Relaxed point defects in Na3InV2O8 (Pnnm)

Each is one defect in a periodic cell, named by the atoms that it adds and removes. Nearby atoms may have rearranged, and its site needn't be the most stable one. Unless it was free, the lattice is the bulk crystal's, which may come from another functional.

One O vacancy (In8Na24O63V16), relaxed in r2SCAN:
111
Lattice="0 0 11.5419 -6.9895 9.078 5.771 0 -18.156 -23.0838" pbc="T T T"
O -1.62 -13.943 -18.72
O -0.327 -15.925 -17.313
V -1.657 -14.974 -17.313
O -4.032 -11.181 -17.313
O -1.62 -13.943 -15.905
In -0.05 -13.625 -14.446
O -0.513 -11.489 -14.366
O -3.233 -11.399 -14.433
Na -5.355 -10.72 -14.434
V -1.896 -10.459 -14.419
O -1.619 -13.982 -12.956
O -1.914 -9.455 -12.987
O -5.091 -8.734 -13.017
O -0.335 -15.961 -11.542
V -1.664 -15.006 -11.542
Na -1.749 -11.971 -11.542
O -3.983 -11.213 -11.542
In -3.518 -9.088 -11.542
Na -5.183 -6.173 -11.542
O -1.619 -13.982 -10.128
O -1.914 -9.455 -10.097
O -5.091 -8.734 -10.067
O -0.513 -11.489 -8.717
O -3.233 -11.399 -8.651
V -1.896 -10.459 -8.665
V -5.145 -7.695 -8.662
Na -1.681 -7.421 -8.657
O -6.535 -6.673 -8.675
O -3.812 -6.748 -8.663
Na -3.534 -4.542 -8.655
In -0.05 -13.625 -8.638
Na -5.355 -10.72 -8.65
O -1.936 -9.43 -7.254
O -5.101 -8.709 -7.24
O -1.605 -4.887 -7.187
O -5.512 -4.169 -7.233
Na -1.893 -11.955 -5.771
In -3.515 -9.072 -5.771
Na -0.024 -9.068 -5.771
O -3.027 -6.963 -5.771
O -0.32 -6.851 -5.771
Na -5.191 -6.255 -5.771
V -1.657 -5.909 -5.771
V -5.14 -3.332 -5.771
O -4.129 -1.948 -5.771
Na -6.953 -0.037 -5.771
O -1.605 -4.887 -4.355
O -1.936 -9.43 -4.288
O -5.101 -8.709 -4.302
O -5.512 -4.169 -4.309
V -5.145 -7.695 -2.879
Na -1.681 -7.421 -2.885
O -6.535 -6.673 -2.866
O -3.812 -6.748 -2.878
Na -3.534 -4.542 -2.887
In -0.034 -4.526 -2.891
O -0.511 -2.403 -2.886
O -3.224 -2.336 -2.915
Na -5.339 -1.652 -2.95
V -1.898 -1.377 -2.891
O -1.958 -0.365 -1.469
O -5.106 0.353 -1.479
O -1.604 -4.908 -1.41
O -5.457 -4.181 -1.403
O -3.041 -6.964 0
O -0.329 -6.9 0
V -1.652 -5.938 0
V -5.419 -3.146 0
Na -1.884 -2.906 0
O -6.761 -2.208 0
O -4.029 -2.122 0
In -3.539 -0.005 0
Na -0.038 -0.01 0
Na -5.188 2.914 0
O -1.604 -4.908 1.41
O -5.457 -4.181 1.403
O -1.958 -0.365 1.469
O -5.106 0.353 1.479
Na -1.69 1.639 2.841
In -0.034 -4.526 2.891
O -0.511 -2.403 2.886
O -3.224 -2.336 2.915
Na -5.339 -1.652 2.95
V -1.898 -1.377 2.891
V -5.146 1.403 2.876
O -3.804 2.34 2.871
O -6.526 2.437 2.871
Na -3.535 4.548 2.876
O -1.939 -0.331 4.291
O -5.112 0.403 4.302
O -5.447 4.906 4.359
Na -1.915 -2.864 5.771
Na -0.023 0.013 5.771
In -3.507 0.074 5.771
O -3.052 2.17 5.771
Na -5.212 2.904 5.771
V -5.41 5.932 5.771
O -6.753 6.864 5.771
O -5.112 0.403 7.24
O -5.447 4.906 7.183
O -1.939 -0.331 7.251
V -5.146 1.403 8.666
Na -1.69 1.639 8.701
O -3.804 2.34 8.671
O -6.526 2.437 8.671
Na -3.535 4.548 8.666
O -5.44 4.909 10.13
O -3.046 2.117 11.542
V -5.389 5.936 11.542
O -6.727 6.879 11.542
O -5.44 4.909 12.954
